Relaxed structures: Sb4S3

In Sb4S3, every Sb atom was replaced by P, As or Bi. Each began in the structure of Sb4S3, and the atoms and the lattice relaxed within its symmetry.

P4S3 (R-3m), unstable to distortion according to a learned potential, relaxed in r2SCAN+D3(BJ) (VASP):
{"group": "R-3m", "cell": {"a": 3.406, "c": 74.44}, "sites": [["P", "6c", 0, 0, 0.0378], ["P", "6c", 0, 0, 0.1791], ["P", "6c", 0, 0, 0.2533], ["P", "6c", 0, 0, 0.4722], ["S", "6c", 0, 0, 0.0976], ["S", "6c", 0, 0, 0.313], ["S", "6c", 0, 0, 0.3923]]}

P4S3 (R-3m), unstable to distortion according to a learned potential, relaxed in rev-vdW-DF2 (Quantum ESPRESSO):
{"group": "R-3m", "cell": {"a": 3.444, "c": 74.112}, "sites": [["P", "6c", 0, 0, 0.0377], ["P", "6c", 0, 0, 0.1794], ["P", "6c", 0, 0, 0.2526], ["P", "6c", 0, 0, 0.4715], ["S", "6c", 0, 0, 0.0987], ["S", "6c", 0, 0, 0.3134], ["S", "6c", 0, 0, 0.3926]]}

As4S3 (R-3m), unstable to distortion according to a learned potential, relaxed in r2SCAN+D3(BJ) (VASP):
{"group": "R-3m", "cell": {"a": 3.63, "c": 77.277}, "sites": [["As", "6c", 0, 0, 0.0361], ["As", "6c", 0, 0, 0.1834], ["As", "6c", 0, 0, 0.2543], ["As", "6c", 0, 0, 0.466], ["S", "6c", 0, 0, 0.0965], ["S", "6c", 0, 0, 0.3145], ["S", "6c", 0, 0, 0.3911]]}

As4S3 (R-3m), unstable to distortion according to a learned potential, relaxed in rev-vdW-DF2 (Quantum ESPRESSO):
{"group": "R-3m", "cell": {"a": 3.689, "c": 75.396}, "sites": [["As", "6c", 0, 0, 0.0363], ["As", "6c", 0, 0, 0.1829], ["As", "6c", 0, 0, 0.2528], ["As", "6c", 0, 0, 0.4658], ["S", "6c", 0, 0, 0.0987], ["S", "6c", 0, 0, 0.3148], ["S", "6c", 0, 0, 0.392]]}

Bi4S3 (R-3m), relaxed in r2SCAN+D3(BJ) (VASP):
{"group": "R-3m", "cell": {"a": 4.161, "c": 80.073}, "sites": [["Bi", "6c", 0, 0, 0.0333], ["Bi", "6c", 0, 0, 0.1845], ["Bi", "6c", 0, 0, 0.2558], ["Bi", "6c", 0, 0, 0.46], ["S", "6c", 0, 0, 0.095], ["S", "6c", 0, 0, 0.3165], ["S", "6c", 0, 0, 0.3894]]}

Bi4S3 (R-3m), relaxed in rev-vdW-DF2 (Quantum ESPRESSO):
{"group": "R-3m", "cell": {"a": 4.189, "c": 78.596}, "sites": [["Bi", "6c", 0, 0, 0.0332], ["Bi", "6c", 0, 0, 0.1841], ["Bi", "6c", 0, 0, 0.2553], ["Bi", "6c", 0, 0, 0.4595], ["S", "6c", 0, 0, 0.0962], ["S", "6c", 0, 0, 0.3172], ["S", "6c", 0, 0, 0.3897]]}

Bi4S3 (R-3m), held on the lattice of Sb4S3, relaxed in r2SCAN+D3(BJ) (VASP):
{"group": "R-3m", "cell": {"a": 4.016, "c": 78.892}, "sites": [["Bi", "6c", 0, 0, 0.0326], ["Bi", "6c", 0, 0, 0.1838], ["Bi", "6c", 0, 0, 0.2555], ["Bi", "6c", 0, 0, 0.4596], ["S", "6c", 0, 0, 0.0963], ["S", "6c", 0, 0, 0.3183], ["S", "6c", 0, 0, 0.3891]]}

Bi4S3 (R-3m), held on the lattice of Sb4S3, relaxed in rev-vdW-DF2 (Quantum ESPRESSO):
{"group": "R-3m", "cell": {"a": 4.058, "c": 77.414}, "sites": [["Bi", "6c", 0, 0, 0.0324], ["Bi", "6c", 0, 0, 0.1833], ["Bi", "6c", 0, 0, 0.2553], ["Bi", "6c", 0, 0, 0.4591], ["S", "6c", 0, 0, 0.0971], ["S", "6c", 0, 0, 0.3189], ["S", "6c", 0, 0, 0.3893]]}
